Relaxed point defects in InGaSb2 (P-4m2)

Each is one defect in a periodic cell, named by the atoms that it adds and removes. Nearby atoms may have rearranged, and its site needn't be the most stable one. Unless it was free, the lattice is the bulk crystal's, which may come from another functional.

One interstitial Mn atom (Ga12In12MnSb24, charge +3, atomic moments summing to 3.9 μB), relaxed in r2SCAN+rVV10:
49
Lattice="-4.4547 -8.9094 -6.3464 4.4547 -8.9094 6.3464 -8.9094 4.4547 6.3464" pbc="T T T"
Ga -2.248 -11.134 -3.149
Ga -6.766 -6.692 -3.114
Ga -2.236 -6.687 -3.102
Sb -2.233 -13.371 -1.71
Sb -6.665 -8.931 -1.702
Sb -2.225 -8.923 -1.68
Sb -6.651 -4.443 -1.705
Sb -2.23 -4.447 -1.683
In -4.457 -13.344 -0.016
In -0.046 -13.309 0.003
In -4.459 -8.907 0.001
In -0.015 -8.898 0.019
In -8.868 -4.505 -0.025
In -4.454 -4.474 0.018
In -0.018 -4.465 0.016
In -0.05 -0.054 -0.001
Sb -0.011 -15.593 1.717
Sb -4.432 -11.135 1.698
Sb 0.011 -11.119 1.717
Sb -8.943 -6.704 1.716
Sb -4.432 -6.7 1.714
Sb 0 -6.68 1.71
Sb -8.901 -2.225 1.73
Sb -4.434 -2.232 1.687
Sb 0.004 -2.243 1.711
Ga -6.676 -11.132 3.101
Ga -6.681 -6.576 3.098
Ga -2.223 -11.135 3.172
Ga 2.214 -11.139 3.202
Ga -2.215 -6.679 3.19
Ga 2.221 -6.68 3.172
Ga -6.595 -2.228 3.21
Ga -2.226 -2.24 3.174
Sb -6.694 -13.387 4.62
Sb -6.681 -8.888 4.634
Sb -2.198 -8.915 4.637
Sb 2.219 -8.898 4.636
Sb -2.215 -4.454 4.642
Sb -6.695 -4.442 4.684
Sb -6.7 -0.006 4.677
Mn -6.676 -11.141 6.327
In -4.396 -8.858 6.326
In 0.005 -8.92 6.344
In -4.43 -4.437 6.321
In -4.439 -0.002 6.314
Sb 0.006 -6.67 8.014
Sb -4.471 -2.219 8.045
Sb -4.485 -6.654 8.058
Ga -2.222 -6.786 9.437

One interstitial Mn atom (Ga12In12MnSb24, charge +1, atomic moments summing to 3.8 μB), loosely relaxed in r2SCAN+rVV10:
49
Lattice="-4.4547 -8.9094 -6.3464 4.4547 -8.9094 6.3464 -8.9094 4.4547 6.3464" pbc="T T T"
Ga -6.716 -6.497 -3.112
Mn -4.665 -9.447 -3.006
Sb -2.253 -13.354 -1.713
Sb -2.237 -8.868 -1.708
Sb -2.256 -4.422 -1.729
Sb -6.667 -4.294 -1.668
Sb -6.812 -8.669 -1.594
In -0.023 -13.507 -0.011
In -4.472 -13.33 0.001
In 0.013 -9.072 0.033
In -8.904 -4.43 -0.002
In -4.437 -4.406 0.025
In -4.505 -8.808 0.059
Sb 0.123 -2.454 1.473
Sb -0.005 -11.281 1.714
Sb -4.436 -11.086 1.667
Sb -0.001 -6.811 1.703
Sb -8.877 -6.645 1.693
Sb -4.442 -6.611 1.736
Sb -8.869 -2.206 1.679
Sb -4.366 -2.187 1.711
Sb -0.02 -15.75 1.756
Ga -11.111 -6.694 3.116
Ga -11.094 -2.176 3.148
Ga -6.624 -2.219 3.14
Ga -6.646 -11.089 3.154
Ga -2.226 -11.023 3.178
Ga -6.677 -6.672 3.199
Ga -2.213 -6.612 3.189
Ga -2.134 -2.182 3.188
Sb -6.64 -13.317 4.611
Sb 2.21 -8.896 4.644
Sb -6.713 -4.432 4.631
Sb -2.23 -4.39 4.644
Sb -6.659 0.014 4.58
Sb -6.684 -8.905 4.662
Sb -2.213 -8.823 4.656
In -8.903 -0.303 6.189
In -4.445 -8.893 6.34
In -4.48 -4.448 6.32
In -8.877 4.337 6.257
In 0.007 -8.877 6.372
In -4.591 -0.017 6.449
Sb -4.451 -6.661 8.02
Sb 0.013 -6.633 8.042
Sb -4.443 -2.26 8.059
Ga -6.664 -6.647 9.503
Ga -2.226 -6.632 9.496
Ga -6.673 -2.22 9.518

One interstitial Mn atom (Ga12In12MnSb24, charge +2, atomic moments summing to 4.5 μB), loosely relaxed in r2SCAN+rVV10:
49
Lattice="-4.4547 -8.9094 -6.3464 4.4547 -8.9094 6.3464 -8.9094 4.4547 6.3464" pbc="T T T"
Ga -6.681 -6.724 -3.174
Ga -2.224 -11.247 -3.076
Ga -2.197 -6.574 -3.07
Sb -6.604 -4.463 -1.753
Sb -6.701 -8.913 -1.686
Sb -2.219 -13.44 -1.631
Sb -2.208 -8.912 -1.627
Sb -2.211 -4.377 -1.631
In -8.85 -4.446 -0.127
In -4.5 -8.913 0.02
In -4.457 -4.461 0.04
Sb 0.044 -15.628 1.701
Sb 0.005 -11.163 1.694
Sb -4.447 -11.144 1.691
Sb -8.953 -6.658 1.673
Sb -4.462 -6.69 1.696
Sb -0.019 -6.686 1.707
Sb -8.93 -2.23 1.668
Sb -4.455 -2.224 1.69
Sb 0.014 -2.217 1.713
Mn -11.156 -4.445 1.828
Ga -6.691 -11.107 3.135
Ga -2.222 -11.125 3.16
Ga -6.696 -6.651 3.159
Ga -2.244 -6.695 3.187
Ga -6.681 -2.256 3.162
Ga -2.248 -2.218 3.195
Sb -6.688 -13.361 4.593
Sb -6.687 -8.894 4.595
Sb -2.222 -8.922 4.645
Sb 2.161 -8.913 4.605
Sb -6.667 -4.454 4.638
Sb -2.214 -4.458 4.624
Sb -6.698 -0.011 4.595
In -8.845 -8.923 6.346
In -4.474 -8.892 6.3
In -4.434 -4.444 6.324
In -4.504 -0.003 6.319
In -0.022 -8.91 6.364
In -8.834 -4.465 6.381
In -0.03 -4.45 6.357
In -8.85 -0.014 6.362
Sb -4.447 -6.678 8.006
Sb 0.014 -6.679 8.029
Sb -4.466 -2.221 8.017
Ga -6.662 -6.681 9.482
Ga -2.224 -6.703 9.483
Ga -6.681 -2.23 9.49
In -4.519 -4.478 12.579
